Relaxed structures: Fm-3m Al(110) on Pnnm Bi2O2S(021)

5 cells of Al(110) on 1 of Bi2O2S(021), with [001] along [100]; the film is strained by +0.8% and −2.7% in the plane and +1.4% along its normal. The learned potential PET-MAD placed the film on the substrate, for up to three pairs of terminations. DFT then relaxed up to 6 Å on each side of the interface, with the rest of the substrate held and the rest of the film rigid, and the same atoms of each slab alone.

The interface (Al45Bi28O28S14), relaxed in r2SCAN+rVV10:
115
Lattice="3.8705 0 0 0 14.1764 0 0 0 50.4" pbc="T T F"
Bi 0.029 5.684 7.451
O 2.134 4.414 7.86
S 2.166 7.659 8.089
O 1.696 11.389 8.164
Bi 3.377 10.323 8.87
Bi 1.692 13.442 9.062
O 0.183 5.292 9.561
O 3.646 12.47 9.681
S 0.045 1.785 9.764
Bi 2.152 3.995 9.961
Bi 0.267 7.282 10.657
S 2.084 9.873 11.235
O 2.166 6.297 11.331
O 1.724 13.399 11.256
Bi 3.584 12.418 12.025
Bi 1.506 1.493 12.231
O 3.647 0.263 12.916
S 0 3.799 12.922
O 0.223 7.334 12.927
Bi 2.25 6.272 13.61
Bi 0.315 9.451 13.846
O 1.712 1.284 14.54
O 2.159 8.389 14.529
S 1.935 11.925 14.535
Bi 3.556 0.222 15.223
Bi 1.621 3.4 15.459
O 3.647 2.339 16.142
S 0 5.874 16.147
O 0.223 9.41 16.153
Bi 2.25 8.348 16.836
Bi 0.315 11.526 17.071
O 1.712 3.359 17.766
O 2.159 10.465 17.755
S 1.935 14 17.76
Bi 3.556 2.298 18.449
Bi 1.621 5.476 18.684
O 3.647 4.414 19.367
S 0 7.95 19.373
O 0.223 11.485 19.378
Bi 2.25 10.424 20.061
Bi 0.315 13.602 20.297
S 1.935 1.899 20.986
O 1.712 5.435 20.991
O 2.159 12.54 20.98
Bi 3.556 4.373 21.674
Bi 1.621 7.552 21.91
O 3.647 6.49 22.593
S 0 10.025 22.598
O 0.223 13.561 22.604
Bi 2.25 12.499 23.287
Bi 0.315 1.501 23.522
S 1.876 3.951 24.075
O 1.755 7.494 24.173
O 2.118 0.393 24.28
Bi 3.604 6.311 24.818
Bi 1.749 9.46 25.266
O 0.173 1.384 25.848
O 3.724 8.426 25.86
S 0.011 11.814 26.391
Bi 2.116 0.571 26.561
Bi 0.233 3.736 27.039
S 1.832 6.129 27.104
O 2.076 2.559 27.454
O 1.8 9.23 27.545
Bi 3.779 7.953 28.065
Bi 1.589 11.255 28.493
O 0.048 4.48 28.966
O 0.023 9.961 29.537
S 3.789 13.412 29.669
Bi 1.97 2.399 30.336
Al 0.034 4.473 30.669
Al 3.869 9.619 31.286
Al 0.022 0.804 31.566
Al 3.862 6.874 31.675
Al 3.844 12.331 31.665
Al 1.932 5.283 32.869
Al 1.928 8.24 32.913
Al 1.921 10.913 32.883
Al 1.935 2.436 33.112
Al 1.928 13.704 33.104
Al 3.867 3.919 34.408
Al 3.866 6.707 34.404
Al 3.861 9.549 34.423
Al 3.867 1.046 34.461
Al 3.864 12.316 34.511
Al 1.933 2.474 35.917
Al 1.931 5.317 35.872
Al 1.929 8.117 35.876
Al 1.93 10.935 35.929
Al 1.932 13.781 35.911
Al 3.867 1.036 37.318
Al 3.867 3.871 37.318
Al 3.867 6.706 37.318
Al 3.867 9.542 37.318
Al 3.867 12.377 37.318
Al 1.93 2.45 38.766
Al 1.93 5.286 38.766
Al 1.93 8.121 38.766
Al 1.93 10.956 38.766
Al 1.93 13.791 38.766
Al 3.868 1.03 40.162
Al 3.868 3.865 40.162
Al 3.868 6.7 40.162
Al 3.868 9.535 40.162
Al 3.868 12.371 40.162
Al 1.933 2.442 41.634
Al 1.933 5.277 41.634
Al 1.933 8.112 41.634
Al 1.933 10.947 41.634
Al 1.933 13.783 41.634
Al 3.868 1.022 42.986
Al 3.868 3.858 42.986
Al 3.868 6.693 42.986
Al 3.868 9.528 42.986
Al 3.868 12.363 42.986

The strained slab of Fm-3m Al(110) alone (Al45), relaxed in r2SCAN+rVV10:
45
Lattice="3.8705 0 0 0 14.1764 0 0 0 25.6" pbc="T T F"
Al 0.017 1.048 7.169
Al 0.017 3.883 7.169
Al 0.017 6.719 7.169
Al 0.017 9.554 7.169
Al 0.017 12.389 7.169
Al 1.952 2.466 8.501
Al 1.952 5.302 8.502
Al 1.952 8.137 8.501
Al 1.952 10.972 8.501
Al 1.952 13.808 8.501
Al 0.017 1.05 9.977
Al 0.017 3.885 9.977
Al 0.017 6.72 9.977
Al 0.017 9.555 9.977
Al 0.017 12.391 9.977
Al 1.953 2.469 11.381
Al 1.952 5.304 11.381
Al 1.953 8.14 11.381
Al 1.953 10.975 11.381
Al 1.953 13.81 11.381
Al 0.017 1.055 12.794
Al 0.017 3.89 12.794
Al 0.017 6.725 12.794
Al 0.017 9.56 12.794
Al 0.017 12.396 12.794
Al 1.951 2.469 14.242
Al 1.951 5.304 14.242
Al 1.951 8.14 14.242
Al 1.951 10.975 14.242
Al 1.951 13.81 14.242
Al 0.019 1.048 15.638
Al 0.019 3.884 15.638
Al 0.019 6.719 15.638
Al 0.019 9.554 15.638
Al 0.019 12.389 15.638
Al 1.954 2.46 17.109
Al 1.954 5.296 17.109
Al 1.954 8.131 17.109
Al 1.954 10.966 17.109
Al 1.954 13.801 17.109
Al 0.019 1.041 18.462
Al 0.019 3.876 18.462
Al 0.019 6.712 18.462
Al 0.019 9.547 18.462
Al 0.019 12.382 18.462
